Relaxed structures from a DFT study of an adlayer of Cp on Ru(10-11)

They can include metastable forms and reference structures, such as a clean host or a free molecule. Learned potentials proposed many of the starting structures, and made any amorphous part.

A slab (C20H20Ru96), relaxed in rev-vdW-DF2 with the first 48 atoms held:
136
Lattice="12.7002 0 0 -2.2867 12.4927 0 0 0 25" pbc="T T F"
Ru -0.196 1.928 6
Ru 6.154 1.928 6
Ru 1.54 4.01 6
Ru 7.89 4.01 6
Ru 3.275 6.092 6
Ru 9.625 6.092 6
Ru -1.339 8.174 6
Ru 5.011 8.174 6
Ru 0.396 10.256 6
Ru 6.746 10.256 6
Ru 2.132 12.338 6
Ru 8.482 12.338 6
Ru 2.401 1.528 6.343
Ru 8.751 1.528 6.343
Ru 4.136 3.61 6.343
Ru 10.486 3.61 6.343
Ru -0.478 5.692 6.343
Ru 5.872 5.692 6.343
Ru 1.257 7.774 6.343
Ru 7.607 7.774 6.343
Ru 2.993 9.856 6.343
Ru 9.343 9.856 6.343
Ru -1.622 11.938 6.343
Ru 4.728 11.938 6.343
Ru 4.419 1.61 8.058
Ru 10.769 1.61 8.058
Ru -0.196 3.692 8.058
Ru 6.154 3.692 8.058
Ru 1.54 5.774 8.058
Ru 7.89 5.774 8.058
Ru 3.275 7.856 8.058
Ru 9.625 7.856 8.058
Ru -1.339 9.939 8.058
Ru 5.011 9.939 8.058
Ru 0.396 12.021 8.058
Ru 6.746 12.021 8.058
Ru 0.665 1.21 8.401
Ru 7.015 1.21 8.401
Ru 2.401 3.292 8.401
Ru 8.751 3.292 8.401
Ru 4.136 5.374 8.401
Ru 10.486 5.374 8.401
Ru -0.478 7.456 8.401
Ru 5.872 7.456 8.401
Ru 1.257 9.539 8.401
Ru 7.607 9.539 8.401
Ru 2.993 11.621 8.401
Ru 9.343 11.621 8.401
Ru 2.678 1.301 10.125
Ru 9.023 1.305 10.119
Ru -0.205 5.463 10.133
Ru 6.143 5.462 10.121
Ru 1.531 7.547 10.133
Ru 7.884 7.554 10.127
Ru -1.355 11.706 10.124
Ru 4.996 11.71 10.121
Ru 4.406 3.385 10.154
Ru 10.746 3.387 10.153
Ru 3.258 9.64 10.154
Ru 9.602 9.64 10.152
Ru 5.261 0.885 10.482
Ru 11.613 0.886 10.49
Ru 0.658 2.981 10.48
Ru 7.019 2.995 10.483
Ru 2.394 5.062 10.476
Ru 8.731 5.076 10.502
Ru 4.129 7.145 10.481
Ru 10.477 7.137 10.488
Ru -0.479 9.23 10.487
Ru 5.875 9.238 10.49
Ru 1.235 11.318 10.501
Ru 7.583 11.323 10.489
Ru 0.969 0.946 12.115
Ru 7.308 0.966 12.118
Ru -0.152 7.183 12.13
Ru 6.187 7.205 12.116
Ru 2.702 2.992 12.165
Ru 9.061 3.016 12.184
Ru 4.487 5.131 12.165
Ru 10.82 5.096 12.209
Ru 1.586 9.26 12.205
Ru 7.932 9.272 12.197
Ru 3.322 11.359 12.192
Ru 9.664 11.351 12.195
Ru 11.664 2.622 12.421
Ru 0.683 4.737 12.443
Ru 2.406 6.804 12.443
Ru 4.175 8.874 12.42
Ru 10.522 8.874 12.406
Ru 3.531 0.533 12.478
Ru 9.891 0.562 12.476
Ru 5.311 2.63 12.487
Ru 7.056 4.761 12.482
Ru 8.767 6.815 12.471
Ru -0.47 10.975 12.47
Ru 5.886 10.992 12.475
C 2.284 4.187 14.068
C 3.238 5.327 14.069
C 3.057 2.959 14.287
C 9.491 3.388 14.278
C 8.176 4.044 14.289
C 10.524 4.448 14.269
C 4.582 4.781 14.288
C 8.374 5.511 14.327
C 9.838 5.748 14.26
C 2.134 9.643 14.272
C 8.427 9.663 14.273
C 0.75 10.139 14.257
C 7.061 10.209 14.27
C 3.038 10.815 14.276
C 9.37 10.804 14.273
C 0.776 11.623 14.317
C 7.138 11.69 14.324
C 2.204 12.025 14.273
C 8.578 12.043 14.271
C 4.498 3.302 14.396
H 1.288 4.291 14.56
H 2.962 6.288 14.562
H 4.851 0.422 14.795
H 11.259 0.429 14.789
H 2.626 2.103 14.813
H 7.353 3.562 14.823
H 11.451 4.329 14.838
H 5.349 5.354 14.815
H 10.302 6.602 14.756
H 2.381 8.745 14.846
H -0.026 9.56 14.761
H 6.271 9.658 14.786
H 9.643 2.473 14.859
H 8.647 8.762 14.854
H 3.964 10.799 14.86
H 10.297 10.756 14.854
H 7.754 6.124 14.988
H 0.088 12.148 14.986
H 6.466 12.246 14.982
H 5.112 2.785 15.152

A slab (C20H20Ru96), relaxed in rev-vdW-DF2 with the first 48 atoms held:
136
Lattice="12.7002 0 0 -2.2867 12.4927 0 0 0 25" pbc="T T F"
Ru -0.196 1.928 6
Ru 6.154 1.928 6
Ru 1.54 4.01 6
Ru 7.89 4.01 6
Ru 3.275 6.092 6
Ru 9.625 6.092 6
Ru -1.339 8.174 6
Ru 5.011 8.174 6
Ru 0.396 10.256 6
Ru 6.746 10.256 6
Ru 2.132 12.338 6
Ru 8.482 12.338 6
Ru 2.401 1.528 6.343
Ru 8.751 1.528 6.343
Ru 4.136 3.61 6.343
Ru 10.486 3.61 6.343
Ru -0.478 5.692 6.343
Ru 5.872 5.692 6.343
Ru 1.257 7.774 6.343
Ru 7.607 7.774 6.343
Ru 2.993 9.856 6.343
Ru 9.343 9.856 6.343
Ru -1.622 11.938 6.343
Ru 4.728 11.938 6.343
Ru 4.419 1.61 8.058
Ru 10.769 1.61 8.058
Ru -0.196 3.692 8.058
Ru 6.154 3.692 8.058
Ru 1.54 5.774 8.058
Ru 7.89 5.774 8.058
Ru 3.275 7.856 8.058
Ru 9.625 7.856 8.058
Ru -1.339 9.939 8.058
Ru 5.011 9.939 8.058
Ru 0.396 12.021 8.058
Ru 6.746 12.021 8.058
Ru 0.665 1.21 8.401
Ru 7.015 1.21 8.401
Ru 2.401 3.292 8.401
Ru 8.751 3.292 8.401
Ru 4.136 5.374 8.401
Ru 10.486 5.374 8.401
Ru -0.478 7.456 8.401
Ru 5.872 7.456 8.401
Ru 1.257 9.539 8.401
Ru 7.607 9.539 8.401
Ru 2.993 11.621 8.401
Ru 9.343 11.621 8.401
Ru 2.673 1.305 10.121
Ru 9.023 1.305 10.121
Ru -0.202 5.464 10.134
Ru 6.148 5.464 10.134
Ru 1.531 7.552 10.129
Ru 7.881 7.552 10.129
Ru -1.358 11.71 10.121
Ru 4.992 11.71 10.121
Ru 4.406 3.382 10.16
Ru 10.756 3.382 10.16
Ru 3.257 9.642 10.157
Ru 9.607 9.642 10.157
Ru 5.257 0.885 10.485
Ru 11.607 0.884 10.485
Ru 0.66 2.987 10.475
Ru 7.01 2.987 10.475
Ru 2.394 5.064 10.487
Ru 8.744 5.064 10.487
Ru 4.132 7.147 10.483
Ru 10.482 7.147 10.483
Ru -0.478 9.236 10.49
Ru 5.873 9.236 10.49
Ru 1.232 11.321 10.5
Ru 7.582 11.321 10.5
Ru 0.946 0.966 12.115
Ru 7.296 0.966 12.115
Ru -0.154 7.201 12.125
Ru 6.196 7.201 12.125
Ru 2.698 2.991 12.172
Ru 9.048 2.991 12.172
Ru 4.485 5.135 12.178
Ru 10.835 5.135 12.178
Ru 1.583 9.27 12.21
Ru 7.933 9.27 12.21
Ru 3.311 11.362 12.193
Ru 9.661 11.362 12.192
Ru 0.701 4.76 12.44
Ru 7.051 4.76 12.44
Ru 2.405 6.814 12.438
Ru 8.755 6.814 12.438
Ru 4.173 8.876 12.418
Ru 10.523 8.876 12.418
Ru 3.519 0.534 12.479
Ru 9.869 0.534 12.48
Ru 5.311 2.631 12.499
Ru 11.661 2.631 12.499
Ru -0.478 10.983 12.468
Ru 5.872 10.983 12.468
C 2.295 4.187 14.082
C 8.646 4.188 14.082
C 3.246 5.331 14.081
C 9.596 5.332 14.081
C 3.075 2.965 14.298
C 9.425 2.965 14.298
C 4.59 4.792 14.302
C 10.94 4.792 14.302
C 2.115 9.678 14.277
C 8.465 9.678 14.277
C 0.725 10.154 14.269
C 7.075 10.154 14.27
C 3.002 10.862 14.283
C 9.352 10.863 14.283
C 0.732 11.636 14.333
C 7.081 11.636 14.333
C 2.151 12.059 14.295
C 8.5 12.06 14.295
C 4.513 3.314 14.409
C 10.863 3.314 14.409
H 1.303 4.284 14.575
H 7.653 4.284 14.575
H 2.964 6.296 14.562
H 9.315 6.296 14.562
H 4.785 0.458 14.822
H 11.135 0.458 14.822
H 2.647 2.105 14.819
H 8.997 2.105 14.819
H 5.36 5.372 14.815
H 11.71 5.372 14.815
H 2.377 8.781 14.848
H 8.728 8.782 14.848
H -0.045 9.562 14.768
H 6.305 9.562 14.768
H 3.931 10.853 14.863
H 10.281 10.854 14.863
H 0.026 12.156 14.987
H 6.375 12.156 14.987
H 5.138 2.801 15.157
H 11.488 2.801 15.157

A slab (C25H25Ru96), relaxed in rev-vdW-DF2 with the first 48 atoms held:
146
Lattice="12.7002 0 0 -2.2867 12.4927 0 0 0 25" pbc="T T F"
Ru -0.196 1.928 6
Ru 6.154 1.928 6
Ru 1.54 4.01 6
Ru 7.89 4.01 6
Ru 3.275 6.092 6
Ru 9.625 6.092 6
Ru -1.339 8.174 6
Ru 5.011 8.174 6
Ru 0.396 10.256 6
Ru 6.746 10.256 6
Ru 2.132 12.338 6
Ru 8.482 12.338 6
Ru 2.401 1.528 6.343
Ru 8.751 1.528 6.343
Ru 4.136 3.61 6.343
Ru 10.486 3.61 6.343
Ru -0.478 5.692 6.343
Ru 5.872 5.692 6.343
Ru 1.257 7.774 6.343
Ru 7.607 7.774 6.343
Ru 2.993 9.856 6.343
Ru 9.343 9.856 6.343
Ru -1.622 11.938 6.343
Ru 4.728 11.938 6.343
Ru 4.419 1.61 8.058
Ru 10.769 1.61 8.058
Ru -0.196 3.692 8.058
Ru 6.154 3.692 8.058
Ru 1.54 5.774 8.058
Ru 7.89 5.774 8.058
Ru 3.275 7.856 8.058
Ru 9.625 7.856 8.058
Ru -1.339 9.939 8.058
Ru 5.011 9.939 8.058
Ru 0.396 12.021 8.058
Ru 6.746 12.021 8.058
Ru 0.665 1.21 8.401
Ru 7.015 1.21 8.401
Ru 2.401 3.292 8.401
Ru 8.751 3.292 8.401
Ru 4.136 5.374 8.401
Ru 10.486 5.374 8.401
Ru -0.478 7.456 8.401
Ru 5.872 7.456 8.401
Ru 1.257 9.539 8.401
Ru 7.607 9.539 8.401
Ru 2.993 11.621 8.401
Ru 9.343 11.621 8.401
Ru 2.665 1.307 10.13
Ru 4.391 3.388 10.087
Ru 10.762 3.368 10.145
Ru 7.86 7.538 10.12
Ru 1.513 7.558 10.1
Ru 3.263 9.64 10.114
Ru 9.616 9.627 10.134
Ru 4.983 11.717 10.086
Ru 9.021 1.301 10.162
Ru -0.203 5.467 10.165
Ru 6.141 5.479 10.155
Ru -1.346 11.705 10.154
Ru 5.284 0.922 10.483
Ru 11.659 0.871 10.513
Ru 0.658 2.957 10.48
Ru 6.994 3.001 10.5
Ru 2.402 5.075 10.487
Ru 8.748 5.057 10.479
Ru 4.112 7.15 10.506
Ru 10.467 7.145 10.478
Ru -0.502 9.22 10.481
Ru 5.87 9.223 10.502
Ru 1.245 11.325 10.465
Ru 7.585 11.32 10.498
Ru 7.303 0.946 12.144
Ru 2.729 3.041 12.116
Ru 4.412 5.124 12.15
Ru 1.578 9.302 12.092
Ru 7.872 9.259 12.142
Ru 3.34 11.329 12.1
Ru 1.018 0.935 12.208
Ru 9.078 2.994 12.196
Ru 10.796 5.085 12.172
Ru -0.132 7.213 12.177
Ru 6.166 7.17 12.224
Ru 9.674 11.315 12.194
Ru 11.659 2.617 12.403
Ru 8.754 6.802 12.419
Ru 10.485 8.865 12.434
Ru 9.955 0.543 12.514
Ru 3.653 0.558 12.487
Ru 5.3 2.662 12.474
Ru 0.706 4.691 12.481
Ru 7.042 4.71 12.488
Ru 2.431 6.84 12.486
Ru 4.118 8.927 12.492
Ru -0.396 10.926 12.535
Ru 5.881 10.964 12.507
C 10.411 6.196 14.092
C 11.35 7.347 14.116
C 8.637 2.253 14.23
C 5.554 6.528 14.249
C 9.118 10.262 14.19
C 7.439 1.372 14.252
C 8.174 3.639 14.266
C 11.21 4.979 14.287
C 4.408 5.585 14.272
C -0.001 6.824 14.3
C 5.009 7.886 14.307
C 7.836 9.555 14.271
C 8.872 11.706 14.266
C 1.523 0.617 14.36
C 6.256 2.235 14.366
C 6.718 3.628 14.393
C -0.059 5.345 14.396
C 3.188 6.376 14.432
C 3.544 7.793 14.425
C 6.777 10.577 14.408
C 7.43 11.891 14.404
C 2.933 1.046 14.484
C -0.744 11.636 14.546
H 9.41 6.3 14.566
C 0.617 11.194 14.578
C 1.49 12.37 14.56
H 11.089 8.265 14.664
H 9.997 9.838 14.678
H 7.444 0.431 14.809
H 0.743 1.227 14.838
H 3.204 2.039 14.846
H 9.548 2.011 14.786
H 10.826 4.091 14.795
H 8.765 4.406 14.761
H 4.458 4.637 14.811
H 6.468 6.313 14.812
H 0.75 7.411 14.83
H 7.783 8.601 14.804
H 5.559 8.656 14.833
H 9.555 12.388 14.764
H 5.42 1.924 14.999
H 2.362 5.986 15.028
H 2.964 8.536 14.977
H 0.941 10.23 14.977
H 2.508 12.345 14.952
H 9.345 0.155 15.093
H 6.234 4.338 15.06
H 0.566 4.816 15.131
H 5.924 10.428 15.081
H -1.532 11.112 15.078

A slab (C25H25Ru96), relaxed in rev-vdW-DF2 with the first 48 atoms held:
146
Lattice="12.7002 0 0 -2.2867 12.4927 0 0 0 25" pbc="T T F"
Ru -0.196 1.928 6
Ru 6.154 1.928 6
Ru 1.54 4.01 6
Ru 7.89 4.01 6
Ru 3.275 6.092 6
Ru 9.625 6.092 6
Ru -1.339 8.174 6
Ru 5.011 8.174 6
Ru 0.396 10.256 6
Ru 6.746 10.256 6
Ru 2.132 12.338 6
Ru 8.482 12.338 6
Ru 2.401 1.528 6.343
Ru 8.751 1.528 6.343
Ru 4.136 3.61 6.343
Ru 10.486 3.61 6.343
Ru -0.478 5.692 6.343
Ru 5.872 5.692 6.343
Ru 1.257 7.774 6.343
Ru 7.607 7.774 6.343
Ru 2.993 9.856 6.343
Ru 9.343 9.856 6.343
Ru -1.622 11.938 6.343
Ru 4.728 11.938 6.343
Ru 4.419 1.61 8.058
Ru 10.769 1.61 8.058
Ru -0.196 3.692 8.058
Ru 6.154 3.692 8.058
Ru 1.54 5.774 8.058
Ru 7.89 5.774 8.058
Ru 3.275 7.856 8.058
Ru 9.625 7.856 8.058
Ru -1.339 9.939 8.058
Ru 5.011 9.939 8.058
Ru 0.396 12.021 8.058
Ru 6.746 12.021 8.058
Ru 0.665 1.21 8.401
Ru 7.015 1.21 8.401
Ru 2.401 3.292 8.401
Ru 8.751 3.292 8.401
Ru 4.136 5.374 8.401
Ru 10.486 5.374 8.401
Ru -0.478 7.456 8.401
Ru 5.872 7.456 8.401
Ru 1.257 9.539 8.401
Ru 7.607 9.539 8.401
Ru 2.993 11.621 8.401
Ru 9.343 11.621 8.401
Ru 2.663 1.321 10.079
Ru 9.021 1.305 10.149
Ru 4.413 3.376 10.133
Ru 6.133 5.468 10.114
Ru 7.871 7.551 10.119
Ru 9.611 9.642 10.147
Ru -1.363 11.718 10.104
Ru 4.993 11.715 10.12
Ru 10.75 3.387 10.157
Ru -0.193 5.465 10.166
Ru 1.521 7.533 10.168
Ru 3.265 9.637 10.175
Ru 5.265 0.88 10.508
Ru 11.618 0.9 10.494
Ru 0.64 2.962 10.451
Ru 7.005 2.989 10.48
Ru 8.763 5.048 10.508
Ru 2.405 5.071 10.471
Ru 10.511 7.134 10.482
Ru 4.098 7.164 10.495
Ru -0.46 9.21 10.515
Ru 5.869 9.236 10.471
Ru 1.249 11.305 10.527
Ru 7.593 11.317 10.465
Ru 1.003 0.978 12.088
Ru 2.737 3.013 12.101
Ru 7.35 0.929 12.192
Ru 9.062 3.013 12.176
Ru 4.452 5.104 12.15
Ru 10.769 5.121 12.191
Ru 6.197 7.175 12.16
Ru 1.565 9.316 12.207
Ru 7.905 9.268 12.16
Ru 3.267 11.359 12.227
Ru 9.688 11.39 12.161
Ru -0.167 7.17 12.261
Ru 9.927 0.562 12.437
Ru 11.692 2.628 12.417
Ru 8.733 6.805 12.37
Ru 5.849 10.956 12.419
Ru 3.529 0.599 12.51
Ru 5.274 2.643 12.49
Ru 0.726 4.65 12.487
Ru 7.026 4.723 12.461
Ru 2.463 6.791 12.499
Ru 4.209 8.887 12.501
Ru 10.496 8.904 12.452
Ru -0.452 11 12.477
C 5.336 6.251 14.11
C 7.521 10.358 14.078
C 8.424 11.54 14.089
C 6.58 1.714 14.23
C 7.927 3.665 14.247
C 3.908 5.878 14.235
C 5.406 7.718 14.244
C 7.976 1.285 14.252
C 8.823 2.494 14.259
C 6.522 3.188 14.288
C 11.028 4.861 14.306
C 11.236 6.295 14.257
C 8.373 9.169 14.268
C 1.674 9.961 14.3
C 9.787 11.065 14.287
C 2.57 11.153 14.305
C -0.045 6.592 14.375
C 9.785 9.587 14.383
C 0.299 10.438 14.449
C -0.348 4.23 14.457
C 0.638 5.278 14.539
H 10.459 7.002 14.544
C 3.145 7.095 14.518
C 4.08 8.227 14.532
C 0.313 11.882 14.509
C 1.694 12.338 14.459
H 6.084 5.661 14.646
H 6.523 10.413 14.566
H 8.13 12.479 14.6
H 5.853 1.106 14.748
H 3.615 4.916 14.664
H 6.268 8.202 14.688
H 8.242 0.397 14.832
H 9.748 2.504 14.844
H 10.15 4.451 14.795
H 8.222 4.564 14.797
H 8.04 8.27 14.791
H 10.508 11.676 14.826
H -0.201 3.247 14.92
H 0.289 7.484 14.911
H 1.951 9.079 14.873
H -0.458 9.824 14.934
H 3.502 11.115 14.884
H 1.822 0.002 14.963
H 5.82 3.665 14.98
H 4.252 0.708 15.071
H 1.571 5.149 15.085
H 2.294 7.08 15.202
H 3.953 9.077 15.207
H 10.407 9.104 15.153

A slab (C25H25Ru96), relaxed in rev-vdW-DF2 with the first 48 atoms held:
146
Lattice="12.7002 0 0 -2.2867 12.4927 0 0 0 25" pbc="T T F"
Ru -0.196 1.928 6
Ru 6.154 1.928 6
Ru 1.54 4.01 6
Ru 7.89 4.01 6
Ru 3.275 6.092 6
Ru 9.625 6.092 6
Ru -1.339 8.174 6
Ru 5.011 8.174 6
Ru 0.396 10.256 6
Ru 6.746 10.256 6
Ru 2.132 12.338 6
Ru 8.482 12.338 6
Ru 2.401 1.528 6.343
Ru 8.751 1.528 6.343
Ru 4.136 3.61 6.343
Ru 10.486 3.61 6.343
Ru -0.478 5.692 6.343
Ru 5.872 5.692 6.343
Ru 1.257 7.774 6.343
Ru 7.607 7.774 6.343
Ru 2.993 9.856 6.343
Ru 9.343 9.856 6.343
Ru -1.622 11.938 6.343
Ru 4.728 11.938 6.343
Ru 4.419 1.61 8.058
Ru 10.769 1.61 8.058
Ru -0.196 3.692 8.058
Ru 6.154 3.692 8.058
Ru 1.54 5.774 8.058
Ru 7.89 5.774 8.058
Ru 3.275 7.856 8.058
Ru 9.625 7.856 8.058
Ru -1.339 9.939 8.058
Ru 5.011 9.939 8.058
Ru 0.396 12.021 8.058
Ru 6.746 12.021 8.058
Ru 0.665 1.21 8.401
Ru 7.015 1.21 8.401
Ru 2.401 3.292 8.401
Ru 8.751 3.292 8.401
Ru 4.136 5.374 8.401
Ru 10.486 5.374 8.401
Ru -0.478 7.456 8.401
Ru 5.872 7.456 8.401
Ru 1.257 9.539 8.401
Ru 7.607 9.539 8.401
Ru 2.993 11.621 8.401
Ru 9.343 11.621 8.401
Ru 2.677 1.306 10.125
Ru 9.012 1.3 10.128
Ru 4.393 3.383 10.093
Ru 10.759 3.378 10.142
Ru 7.874 7.541 10.142
Ru 1.512 7.559 10.12
Ru 3.258 9.652 10.135
Ru -1.333 11.704 10.129
Ru 4.985 11.713 10.102
Ru -0.202 5.473 10.161
Ru 6.138 5.47 10.163
Ru 9.621 9.621 10.178
Ru 5.293 0.906 10.489
Ru 11.621 0.884 10.476
Ru 0.654 2.986 10.459
Ru 7 2.997 10.495
Ru 2.407 5.085 10.467
Ru 8.755 5.057 10.496
Ru 10.467 7.141 10.467
Ru 4.108 7.157 10.505
Ru -0.487 9.22 10.495
Ru 5.859 9.22 10.49
Ru 1.247 11.326 10.5
Ru 7.592 11.31 10.482
Ru 7.32 0.945 12.13
Ru 0.977 0.986 12.111
Ru 2.733 3.009 12.114
Ru 4.431 5.1 12.146
Ru 1.573 9.307 12.147
Ru 9.687 11.399 12.125
Ru 9.107 2.983 12.178
Ru 10.812 5.087 12.183
Ru -0.154 7.197 12.184
Ru 6.183 7.155 12.223
Ru 7.894 9.257 12.179
Ru 3.29 11.354 12.198
Ru 11.689 2.615 12.4
Ru 8.759 6.792 12.426
Ru 5.85 10.966 12.426
Ru 9.96 0.541 12.517
Ru 3.542 0.606 12.51
Ru 5.298 2.643 12.506
Ru 0.726 4.672 12.459
Ru 7.073 4.698 12.493
Ru 2.439 6.829 12.486
Ru 4.145 8.882 12.463
Ru -0.434 10.986 12.495
Ru 10.489 8.918 12.557
C 10.532 6.125 14.14
C 7.26 10.422 14.127
C 2.326 10.621 14.125
C 7.552 1.306 14.239
C 8.773 2.148 14.214
C -1.188 7.24 14.16
C 0.914 10.149 14.225
C 9.446 11.324 14.235
C 8.014 11.705 14.216
C 6.386 2.218 14.338
C 8.35 3.551 14.25
C 11.287 4.881 14.303
C 4.591 5.477 14.261
C 5.676 6.493 14.26
C 0.142 6.661 14.305
C 5.044 7.815 14.293
C 8.206 9.307 14.29
C 2.287 12.082 14.287
C 6.901 3.595 14.384
C 0.027 5.193 14.409
C 3.324 6.18 14.372
C 3.577 7.618 14.377
C 9.581 9.851 14.379
C 0.068 11.302 14.541
C 3.206 0.008 14.558
H 9.531 6.26 14.595
H 6.271 10.355 14.622
H 5.43 0.099 14.713
H 8.958 4.31 14.731
H -1.399 8.171 14.691
H 0.677 9.182 14.669
H 3.09 10.089 14.696
H 7.566 0.37 14.809
H 9.681 1.873 14.762
H 10.884 3.992 14.793
H 4.684 4.535 14.8
H 6.594 6.336 14.836
H 0.932 7.203 14.824
H 7.928 8.393 14.824
H 5.528 8.618 14.848
H 10.138 11.992 14.753
H 2.506 5.724 14.93
H 5.54 1.958 14.986
H 2.958 8.276 14.988
H 7.673 12.387 15.015
H 6.467 4.299 15.094
H 0.644 4.634 15.127
H 2.961 0.885 15.163
H 10.219 9.497 15.204
H -0.796 11.203 15.201

A slab (C25H25Ru96), relaxed in rev-vdW-DF2 with the first 48 atoms held:
146
Lattice="12.7002 0 0 -2.2867 12.4927 0 0 0 25" pbc="T T F"
Ru -0.196 1.928 6
Ru 6.154 1.928 6
Ru 1.54 4.01 6
Ru 7.89 4.01 6
Ru 3.275 6.092 6
Ru 9.625 6.092 6
Ru -1.339 8.174 6
Ru 5.011 8.174 6
Ru 0.396 10.256 6
Ru 6.746 10.256 6
Ru 2.132 12.338 6
Ru 8.482 12.338 6
Ru 2.401 1.528 6.343
Ru 8.751 1.528 6.343
Ru 4.136 3.61 6.343
Ru 10.486 3.61 6.343
Ru -0.478 5.692 6.343
Ru 5.872 5.692 6.343
Ru 1.257 7.774 6.343
Ru 7.607 7.774 6.343
Ru 2.993 9.856 6.343
Ru 9.343 9.856 6.343
Ru -1.622 11.938 6.343
Ru 4.728 11.938 6.343
Ru 4.419 1.61 8.058
Ru 10.769 1.61 8.058
Ru -0.196 3.692 8.058
Ru 6.154 3.692 8.058
Ru 1.54 5.774 8.058
Ru 7.89 5.774 8.058
Ru 3.275 7.856 8.058
Ru 9.625 7.856 8.058
Ru -1.339 9.939 8.058
Ru 5.011 9.939 8.058
Ru 0.396 12.021 8.058
Ru 6.746 12.021 8.058
Ru 0.665 1.21 8.401
Ru 7.015 1.21 8.401
Ru 2.401 3.292 8.401
Ru 8.751 3.292 8.401
Ru 4.136 5.374 8.401
Ru 10.486 5.374 8.401
Ru -0.478 7.456 8.401
Ru 5.872 7.456 8.401
Ru 1.257 9.539 8.401
Ru 7.607 9.539 8.401
Ru 2.993 11.621 8.401
Ru 9.343 11.621 8.401
Ru 2.658 1.304 10.124
Ru 10.757 3.385 10.141
Ru -0.222 5.476 10.127
Ru 7.881 7.545 10.125
Ru 1.522 7.557 10.149
Ru 9.613 9.631 10.126
Ru -1.364 11.725 10.123
Ru 9.001 1.295 10.165
Ru 4.41 3.386 10.158
Ru 6.152 5.465 10.151
Ru 3.257 9.631 10.155
Ru 5.007 11.71 10.167
Ru 5.295 0.886 10.483
Ru 11.593 0.911 10.492
Ru 0.663 2.986 10.466
Ru 7.003 2.983 10.519
Ru 2.393 5.074 10.466
Ru 8.756 5.062 10.477
Ru 4.136 7.136 10.511
Ru 10.471 7.162 10.496
Ru -0.492 9.246 10.483
Ru 5.849 9.198 10.461
Ru 1.267 11.298 10.51
Ru 7.606 11.316 10.474
Ru 6.211 7.218 12.136
Ru 7.933 9.279 12.116
Ru 0.958 0.939 12.18
Ru 7.306 0.934 12.24
Ru 2.676 3.016 12.154
Ru 9.064 3.054 12.153
Ru 4.483 5.14 12.179
Ru 10.811 5.102 12.156
Ru -0.163 7.194 12.178
Ru 1.561 9.258 12.182
Ru 3.267 11.365 12.205
Ru 9.646 11.376 12.159
Ru 3.511 0.557 12.377
Ru 0.642 4.726 12.415
Ru 2.434 6.811 12.442
Ru 4.194 8.873 12.419
Ru 9.933 0.568 12.492
Ru 5.263 2.651 12.476
Ru 11.653 2.677 12.477
Ru 7.083 4.691 12.534
Ru 8.795 6.82 12.501
Ru 10.468 8.922 12.478
Ru 5.928 10.91 12.491
Ru -0.472 10.976 12.465
C 0.017 0.171 14.129
C 2.192 4.124 14.063
C 3.075 5.316 14.092
C 8.68 4.271 14.176
C 9.568 5.474 14.168
C 9.003 12.257 14.236
C 0.04 1.64 14.257
C 3.052 2.942 14.264
C 4.435 4.855 14.301
C 0.33 7.562 14.255
C -1.044 8.059 14.25
C 1.235 8.73 14.262
C -1.026 9.532 14.31
C 0.397 9.943 14.27
C 3.508 11.033 14.326
C 3.64 12.469 14.265
C 7.336 0.347 14.355
C 4.458 3.375 14.38
C 10.491 0.963 14.523
C 11.393 2.121 14.526
H 9.069 3.283 14.472
H 1.188 4.173 14.541
H 10.624 5.382 14.482
C 4.86 10.464 14.466
C 5.794 11.56 14.531
H 5.123 0.655 14.555
H 2.765 6.239 14.627
C 8.745 6.614 14.605
H 0.891 2.143 14.698
C 7.371 4.695 14.651
H 8.736 11.288 14.668
H -1.528 12.093 14.694
H 2.719 2.038 14.78
C 7.405 6.124 14.758
H 0.565 6.665 14.836
H 10.904 7.487 14.782
H 2.158 8.69 14.85
H 2.65 10.571 14.798
H 0.731 10.829 14.818
H 7.627 1.253 14.899
H 5.121 5.478 14.862
H 5.053 9.495 14.941
H -1.72 10.055 14.975
H 5.093 2.884 15.136
H 6.595 6.75 15.133
H 9.081 7.518 15.111
H 6.727 11.484 15.086
H 9.635 0.935 15.2
H 11.219 2.991 15.168
H 6.677 4.048 15.178
